Relaxed structures from a DFT study of these cases:
- interstitial Ir in CoSi2 (Fm-3m)
- Ir on Co's site in CoSi2 (Fm-3m)
- Ir on Si's site in CoSi2 (Fm-3m)

They can include metastable forms and reference structures, such as a clean host or a free molecule. Learned potentials proposed many of the starting structures, and made any amorphous part.

A periodic cell (Co64IrSi128), relaxed in r2SCAN:
193
Lattice="0 10.632 10.632 10.632 0 10.632 10.632 10.632 0" pbc="T T T"
Co 2.658 2.658 0.045
Co 7.974 7.974 0.003
Si 1.231 1.231 1.231
Si 4.085 4.085 1.231
Si 6.653 6.653 1.333
Si 9.295 9.295 1.333
Co 2.658 0.045 2.658
Co 0.045 2.658 2.658
Ir 2.658 2.658 2.658
Co 5.271 2.658 2.658
Co 2.658 5.271 2.658
Si 6.652 3.987 3.987
Si 9.304 6.644 3.983
Si 3.987 6.652 3.987
Si 6.653 6.653 3.983
Si 6.644 9.304 3.983
Si 9.295 9.295 3.983
Si 11.961 9.296 3.987
Si 9.296 11.961 3.987
Si 4.085 1.231 4.085
Si 1.231 4.085 4.085
Si 4.085 4.085 4.085
Si 11.863 11.863 4.085
Co 2.658 2.658 5.271
Co 10.632 5.316 5.316
Co 7.974 7.974 5.313
Co 5.316 10.632 5.316
Co 5.355 5.355 5.355
Co 10.593 10.593 5.355
Si 9.304 3.983 6.644
Si 9.306 6.642 6.642
Si 11.965 6.644 6.644
Si 3.983 9.304 6.644
Si 6.642 9.306 6.642
Si 6.644 11.965 6.644
Si 6.653 1.333 6.653
Si 3.987 3.987 6.652
Si 6.653 3.983 6.653
Si 1.333 6.653 6.653
Si 3.983 6.653 6.653
Si 6.667 6.667 6.667
Si 9.281 9.281 6.667
Si 11.965 9.295 6.653
Si 14.615 9.295 6.653
Si 9.295 11.965 6.653
Si 11.961 11.961 6.652
Si 14.618 11.961 6.652
Si 9.295 14.615 6.653
Si 11.961 14.618 6.652
Co 7.974 0.003 7.974
Co 7.974 5.313 7.974
Co 0.003 7.974 7.974
Co 5.313 7.974 7.974
Co 10.635 7.974 7.974
Co 15.945 7.974 7.974
Co 7.974 10.635 7.974
Co 13.29 10.639 7.971
Co 10.639 13.29 7.971
Co 15.941 13.29 7.971
Co 7.974 15.945 7.974
Co 13.29 15.941 7.971
Si 9.295 1.333 9.295
Si 6.644 3.983 9.304
Si 9.295 3.983 9.295
Si 11.961 3.987 9.296
Si 3.983 6.644 9.304
Si 6.642 6.642 9.306
Si 9.281 6.667 9.281
Si 11.965 6.653 9.295
Si 14.615 6.653 9.295
Si 1.333 9.295 9.295
Si 3.983 9.295 9.295
Si 6.667 9.281 9.281
Si 9.306 9.306 9.306
Si 11.965 9.304 9.304
Si 14.615 9.304 9.304
Si 17.274 9.306 9.306
Si 3.987 11.961 9.296
Si 6.653 11.965 9.295
Si 9.304 11.965 9.304
Si 11.961 11.961 9.309
Si 14.619 11.961 9.309
Si 17.276 11.965 9.304
Si 6.653 14.615 9.295
Si 9.304 14.615 9.304
Si 11.961 14.619 9.309
Si 14.619 14.619 9.309
Si 9.306 17.274 9.306
Si 11.965 17.276 9.304
Co 5.316 5.316 10.632
Co 10.593 5.355 10.593
Co 7.974 7.974 10.635
Co 13.29 7.971 10.639
Co 5.355 10.593 10.593
Co 10.632 10.632 10.632
Co 15.948 10.632 10.632
Co 7.971 13.29 10.639
Co 13.29 13.29 10.633
Co 18.609 13.29 10.639
Co 10.632 15.948 10.632
Co 13.29 18.609 10.639
Si 11.863 4.085 11.863
Si 4.085 11.863 11.863
Si 9.296 3.987 11.961
Si 6.644 6.644 11.965
Si 9.295 6.653 11.965
Si 11.961 6.652 11.961
Si 14.618 6.652 11.961
Si 3.987 9.296 11.961
Si 6.653 9.295 11.965
Si 9.304 9.304 11.965
Si 11.961 9.309 11.961
Si 14.619 9.309 11.961
Si 17.276 9.304 11.965
Si 6.652 11.961 11.961
Si 9.309 11.961 11.961
Si 11.961 11.961 11.961
Si 14.619 11.961 11.961
Si 17.271 11.961 11.961
Si 19.928 11.961 11.961
Si 6.652 14.618 11.961
Si 9.309 14.619 11.961
Si 11.961 14.619 11.961
Si 14.619 14.619 11.961
Si 17.271 14.619 11.961
Si 9.304 17.276 11.965
Si 11.961 17.271 11.961
Si 14.619 17.271 11.961
Si 11.961 19.928 11.961
Co 10.639 7.971 13.29
Co 15.941 7.971 13.29
Co 7.971 10.639 13.29
Co 13.29 10.633 13.29
Co 18.609 10.639 13.29
Co 10.633 13.29 13.29
Co 15.947 13.29 13.29
Co 7.971 15.941 13.29
Co 13.29 15.947 13.29
Co 18.609 15.941 13.29
Co 10.639 18.609 13.29
Co 15.941 18.609 13.29
Si 9.295 6.653 14.615
Si 11.961 6.652 14.618
Si 6.653 9.295 14.615
Si 9.304 9.304 14.615
Si 11.961 9.309 14.619
Si 14.619 9.309 14.619
Si 6.652 11.961 14.618
Si 9.309 11.961 14.619
Si 11.961 11.961 14.619
Si 14.619 11.961 14.619
Si 17.271 11.961 14.619
Si 9.309 14.619 14.619
Si 11.961 14.619 14.619
Si 14.619 14.619 14.619
Si 17.271 14.619 14.619
Si 19.928 14.618 14.618
Si 11.961 17.271 14.619
Si 14.619 17.271 14.619
Si 17.276 17.276 14.615
Si 14.618 19.928 14.618
Co 7.974 7.974 15.945
Co 13.29 7.971 15.941
Co 10.632 10.632 15.948
Co 7.971 13.29 15.941
Co 13.29 13.29 15.947
Co 18.609 13.29 15.941
Co 15.948 15.948 15.948
Co 13.29 18.609 15.941
Co 21.225 15.987 15.987
Co 15.987 21.225 15.987
Si 9.306 9.306 17.274
Si 11.965 9.304 17.276
Si 9.304 11.965 17.276
Si 11.961 11.961 17.271
Si 14.619 11.961 17.271
Si 11.961 14.619 17.271
Si 14.619 14.619 17.271
Si 17.276 14.615 17.276
Si 14.615 17.276 17.276
Si 17.274 17.274 17.274
Si 19.913 17.299 17.299
Si 17.299 19.913 17.299
Co 13.29 10.639 18.609
Co 10.639 13.29 18.609
Co 15.941 13.29 18.609
Co 13.29 15.941 18.609
Si 11.961 11.961 19.928
Si 14.618 14.618 19.928
Si 17.299 17.299 19.913
Si 19.913 19.913 19.913
Co 15.987 15.987 21.225
Co 21.225 21.225 21.225

A periodic cell (Co63IrSi128), relaxed in r2SCAN:
192
Lattice="0 10.632 10.632 10.632 0 10.632 10.632 10.632 0" pbc="T T T"
Ir 0 0 0
Co 2.677 2.677 0
Co 5.316 5.316 0
Co 7.955 7.955 0
Si 3.996 3.996 1.336
Si 6.636 6.636 1.336
Si 1.4 1.4 1.4
Si 9.232 9.232 1.4
Co 2.677 0 2.677
Co 0 2.677 2.677
Co 5.319 2.659 2.659
Co 2.659 5.319 2.659
Co 7.973 5.313 2.659
Co 5.313 7.973 2.659
Co 10.632 7.955 2.677
Co 7.955 10.632 2.677
Si 3.996 1.336 3.996
Si 1.336 3.996 3.996
Si 3.988 3.988 3.988
Si 6.644 3.988 3.988
Si 3.988 6.644 3.988
Si 6.644 6.644 3.988
Si 9.296 6.636 3.996
Si 6.636 9.296 3.996
Si 9.302 9.302 3.998
Si 11.962 9.302 3.998
Si 9.302 11.962 3.998
Si 11.962 11.962 3.998
Co 5.316 0 5.316
Co 2.659 2.659 5.319
Co 7.973 2.659 5.313
Co 0 5.316 5.316
Co 5.316 5.316 5.316
Co 10.632 5.316 5.316
Co 2.659 7.973 5.313
Co 7.973 7.973 5.319
Co 13.291 7.973 5.319
Co 5.316 10.632 5.316
Co 10.632 10.632 5.318
Co 7.973 13.291 5.319
Si 6.636 1.336 6.636
Si 3.988 3.988 6.644
Si 6.644 3.988 6.644
Si 9.296 3.996 6.636
Si 1.336 6.636 6.636
Si 3.988 6.644 6.644
Si 6.644 6.644 6.644
Si 9.304 6.646 6.646
Si 11.96 6.646 6.646
Si 3.996 9.296 6.636
Si 6.646 9.304 6.646
Si 9.303 9.303 6.648
Si 11.961 9.303 6.648
Si 14.618 9.304 6.646
Si 6.646 11.96 6.646
Si 9.303 11.961 6.648
Si 11.961 11.961 6.648
Si 14.618 11.96 6.646
Si 9.304 14.618 6.646
Si 11.96 14.618 6.646
Co 7.955 0 7.955
Co 5.313 2.659 7.973
Co 10.632 2.677 7.955
Co 2.659 5.313 7.973
Co 7.973 5.319 7.973
Co 13.291 5.319 7.973
Co 0 7.955 7.955
Co 5.319 7.973 7.973
Co 10.632 7.975 7.975
Co 15.945 7.973 7.973
Co 2.677 10.632 7.955
Co 7.975 10.632 7.975
Co 13.289 10.632 7.975
Co 5.319 13.291 7.973
Co 10.632 13.289 7.975
Co 7.973 15.945 7.973
Si 9.232 1.4 9.232
Si 1.4 9.232 9.232
Si 6.636 3.996 9.296
Si 9.302 3.998 9.302
Si 11.962 3.998 9.302
Si 3.996 6.636 9.296
Si 6.646 6.646 9.304
Si 9.303 6.648 9.303
Si 11.961 6.648 9.303
Si 14.618 6.646 9.304
Si 3.998 9.302 9.302
Si 6.648 9.303 9.303
Si 9.303 9.303 9.303
Si 11.961 9.303 9.303
Si 14.616 9.303 9.303
Si 17.266 9.302 9.302
Si 3.998 11.962 9.302
Si 6.648 11.961 9.303
Si 9.303 11.961 9.303
Si 11.961 11.961 9.303
Si 14.616 11.961 9.303
Si 17.266 11.962 9.302
Si 6.646 14.618 9.304
Si 9.303 14.616 9.303
Si 11.961 14.616 9.303
Si 14.618 14.618 9.304
Si 9.302 17.266 9.302
Si 11.962 17.266 9.302
Co 7.955 2.677 10.632
Co 5.316 5.316 10.632
Co 10.632 5.318 10.632
Co 2.677 7.955 10.632
Co 7.975 7.975 10.632
Co 13.289 7.975 10.632
Co 5.318 10.632 10.632
Co 10.632 10.632 10.632
Co 15.946 10.632 10.632
Co 7.975 13.289 10.632
Co 13.289 13.289 10.632
Co 10.632 15.946 10.632
Si 9.302 3.998 11.962
Si 11.962 3.998 11.962
Si 6.646 6.646 11.96
Si 9.303 6.648 11.961
Si 11.961 6.648 11.961
Si 14.618 6.646 11.96
Si 3.998 9.302 11.962
Si 6.648 9.303 11.961
Si 9.303 9.303 11.961
Si 11.961 9.303 11.961
Si 14.616 9.303 11.961
Si 17.266 9.302 11.962
Si 3.998 11.962 11.962
Si 6.648 11.961 11.961
Si 9.303 11.961 11.961
Si 11.961 11.961 11.961
Si 14.616 11.961 11.961
Si 17.266 11.962 11.962
Si 19.864 12.032 12.032
Si 6.646 14.618 11.96
Si 9.303 14.616 11.961
Si 11.961 14.616 11.961
Si 14.618 14.618 11.96
Si 17.268 14.627 11.968
Si 9.302 17.266 11.962
Si 11.962 17.266 11.962
Si 14.627 17.268 11.968
Si 12.032 19.864 12.032
Co 7.973 5.319 13.291
Co 5.319 7.973 13.291
Co 10.632 7.975 13.289
Co 7.975 10.632 13.289
Co 13.289 10.632 13.289
Co 10.632 13.289 13.289
Co 15.945 13.291 13.291
Co 13.291 15.945 13.291
Si 9.304 6.646 14.618
Si 11.96 6.646 14.618
Si 6.646 9.304 14.618
Si 9.303 9.303 14.616
Si 11.961 9.303 14.616
Si 14.618 9.304 14.618
Si 6.646 11.96 14.618
Si 9.303 11.961 14.616
Si 11.961 11.961 14.616
Si 14.618 11.96 14.618
Si 17.268 11.968 14.627
Si 9.304 14.618 14.618
Si 11.96 14.618 14.618
Si 14.62 14.62 14.62
Si 17.276 14.62 14.62
Si 19.928 14.627 14.627
Si 11.968 17.268 14.627
Si 14.62 17.276 14.62
Si 17.276 17.276 14.62
Si 14.627 19.928 14.627
Co 7.973 7.973 15.945
Co 10.632 10.632 15.946
Co 13.291 13.291 15.945
Co 15.948 15.948 15.948
Si 9.302 9.302 17.266
Si 11.962 9.302 17.266
Si 9.302 11.962 17.266
Si 11.962 11.962 17.266
Si 14.627 11.968 17.268
Si 11.968 14.627 17.268
Si 14.62 14.62 17.276
Si 17.276 14.62 17.276
Si 14.62 17.276 17.276
Si 17.276 17.276 17.276
Si 19.928 17.268 17.268
Si 17.268 19.928 17.268
Si 12.032 12.032 19.864
Si 14.627 14.627 19.928
Si 17.268 17.268 19.928
Si 19.864 19.864 19.864

A periodic cell (Co64IrSi127), relaxed in r2SCAN:
192
Lattice="0 10.632 10.632 10.632 0 10.632 10.632 10.632 0" pbc="T T T"
Ir 1.329 1.329 1.329
Si 4.009 4.009 1.319
Si 6.645 6.645 1.33
Si 9.281 9.281 1.319
Co 5.306 2.656 2.656
Co 2.656 5.306 2.656
Co 7.974 5.316 2.658
Co 5.316 7.974 2.658
Co 10.634 7.984 2.656
Co 7.984 10.634 2.656
Si 4.009 1.319 4.009
Si 1.319 4.009 4.009
Si 3.989 3.989 3.989
Si 6.646 3.987 3.987
Si 3.987 6.646 3.987
Si 6.645 6.645 3.985
Si 9.303 6.644 3.987
Si 6.644 9.303 3.987
Si 9.301 9.301 3.989
Si 11.971 9.281 4.009
Si 9.281 11.971 4.009
Si 11.961 11.961 4.014
Co 2.656 2.656 5.306
Co 7.974 2.658 5.316
Co 5.317 5.317 5.317
Co 10.632 5.316 5.316
Co 2.658 7.974 5.316
Co 7.973 7.973 5.317
Co 5.316 10.632 5.316
Co 10.634 10.634 5.306
Si 6.645 1.33 6.645
Si 3.987 3.987 6.646
Si 6.645 3.985 6.645
Si 9.303 3.987 6.644
Si 1.33 6.645 6.645
Si 3.985 6.645 6.645
Si 6.645 6.645 6.645
Si 9.305 6.645 6.645
Si 11.96 6.645 6.645
Si 3.987 9.303 6.644
Si 6.645 9.305 6.645
Si 9.303 9.303 6.646
Si 11.96 9.301 6.648
Si 14.617 9.305 6.646
Si 6.645 11.96 6.645
Si 9.301 11.96 6.648
Si 14.621 11.962 6.648
Si 9.305 14.617 6.646
Si 11.962 14.621 6.648
Si 11.961 11.961 6.654
Co 5.316 2.658 7.974
Co 10.634 2.656 7.984
Co 2.658 5.316 7.974
Co 7.973 5.317 7.973
Co 5.317 7.973 7.973
Co 10.632 7.974 7.974
Co 15.947 7.975 7.975
Co 2.656 10.634 7.984
Co 7.974 10.632 7.974
Co 13.288 10.633 7.974
Co 10.633 13.288 7.974
Co 7.975 15.947 7.975
Si 9.281 1.319 9.281
Si 6.644 3.987 9.303
Si 9.301 3.989 9.301
Si 11.971 4.009 9.281
Si 3.987 6.644 9.303
Si 6.645 6.645 9.305
Si 9.303 6.646 9.303
Si 11.96 6.648 9.301
Si 14.617 6.646 9.305
Si 1.319 9.281 9.281
Si 3.989 9.301 9.301
Si 6.646 9.303 9.303
Si 9.302 9.302 9.302
Si 11.962 9.302 9.302
Si 14.619 9.303 9.303
Si 17.276 9.305 9.305
Si 4.009 11.971 9.281
Si 6.648 11.96 9.301
Si 9.302 11.962 9.302
Si 11.961 11.961 9.305
Si 14.62 11.96 9.302
Si 17.274 11.962 9.301
Si 6.646 14.617 9.305
Si 9.303 14.619 9.303
Si 11.96 14.62 9.302
Si 14.62 14.62 9.302
Si 9.305 17.276 9.305
Si 11.962 17.274 9.301
Co 7.984 2.656 10.634
Co 5.316 5.316 10.632
Co 10.634 5.306 10.634
Co 2.656 7.984 10.634
Co 7.974 7.974 10.632
Co 13.288 7.974 10.633
Co 5.306 10.634 10.634
Co 10.631 10.631 10.631
Co 15.948 10.633 10.633
Co 7.974 13.288 10.633
Co 13.291 13.291 10.631
Co 10.633 15.948 10.633
Si 9.281 4.009 11.971
Si 11.961 4.014 11.961
Si 6.645 6.645 11.96
Si 9.301 6.648 11.96
Si 14.621 6.648 11.962
Si 11.961 6.654 11.961
Si 4.009 9.281 11.971
Si 6.648 9.301 11.96
Si 9.302 9.302 11.962
Si 11.961 9.305 11.961
Si 14.62 9.302 11.96
Si 17.274 9.301 11.962
Si 4.014 11.961 11.961
Si 6.654 11.961 11.961
Si 9.305 11.961 11.961
Si 11.961 11.961 11.961
Si 14.616 11.961 11.961
Si 17.268 11.961 11.961
Si 19.908 11.961 11.961
Si 6.648 14.621 11.962
Si 9.302 14.62 11.96
Si 11.961 14.616 11.961
Si 14.62 14.62 11.962
Si 17.274 14.621 11.96
Si 9.301 17.274 11.962
Si 11.961 17.268 11.961
Si 14.621 17.274 11.96
Si 11.961 19.908 11.961
Co 10.633 7.974 13.288
Co 7.974 10.633 13.288
Co 13.291 10.631 13.291
Co 10.631 13.291 13.291
Co 15.948 13.288 13.288
Co 21.25 13.304 13.304
Co 13.288 15.948 13.288
Co 18.599 15.955 13.294
Co 15.955 18.599 13.294
Co 13.304 21.25 13.304
Si 9.305 6.646 14.617
Si 11.962 6.648 14.621
Si 6.646 9.305 14.617
Si 9.303 9.303 14.619
Si 11.96 9.302 14.62
Si 14.62 9.302 14.62
Si 6.648 11.962 14.621
Si 9.302 11.96 14.62
Si 11.961 11.961 14.616
Si 14.62 11.962 14.62
Si 17.274 11.96 14.621
Si 9.302 14.62 14.62
Si 11.962 14.62 14.62
Si 14.619 14.619 14.619
Si 17.276 14.617 14.617
Si 19.932 14.622 14.622
Si 11.96 17.274 14.621
Si 14.617 17.276 14.617
Si 17.277 17.277 14.627
Si 14.622 19.932 14.622
Co 7.975 7.975 15.947
Co 10.633 10.633 15.948
Co 13.288 13.288 15.948
Co 15.947 15.947 15.947
Co 18.599 13.294 15.955
Co 21.26 15.955 15.955
Co 13.294 18.599 15.955
Co 15.955 21.26 15.955
Si 9.305 9.305 17.276
Si 11.962 9.301 17.274
Si 9.301 11.962 17.274
Si 11.961 11.961 17.268
Si 14.621 11.96 17.274
Si 11.96 14.621 17.274
Si 14.617 14.617 17.276
Si 17.277 14.627 17.277
Si 14.627 17.277 17.277
Si 17.277 17.277 17.277
Si 19.927 17.277 17.277
Si 17.277 19.927 17.277
Co 15.955 13.294 18.599
Co 13.294 15.955 18.599
Co 21.26 18.599 18.599
Co 18.599 21.26 18.599
Si 11.961 11.961 19.908
Si 14.622 14.622 19.932
Si 17.277 17.277 19.927
Si 19.932 19.932 19.932
Co 13.304 13.304 21.25
Co 21.25 21.25 21.25
Co 15.955 15.955 21.26
Co 18.599 18.599 21.26
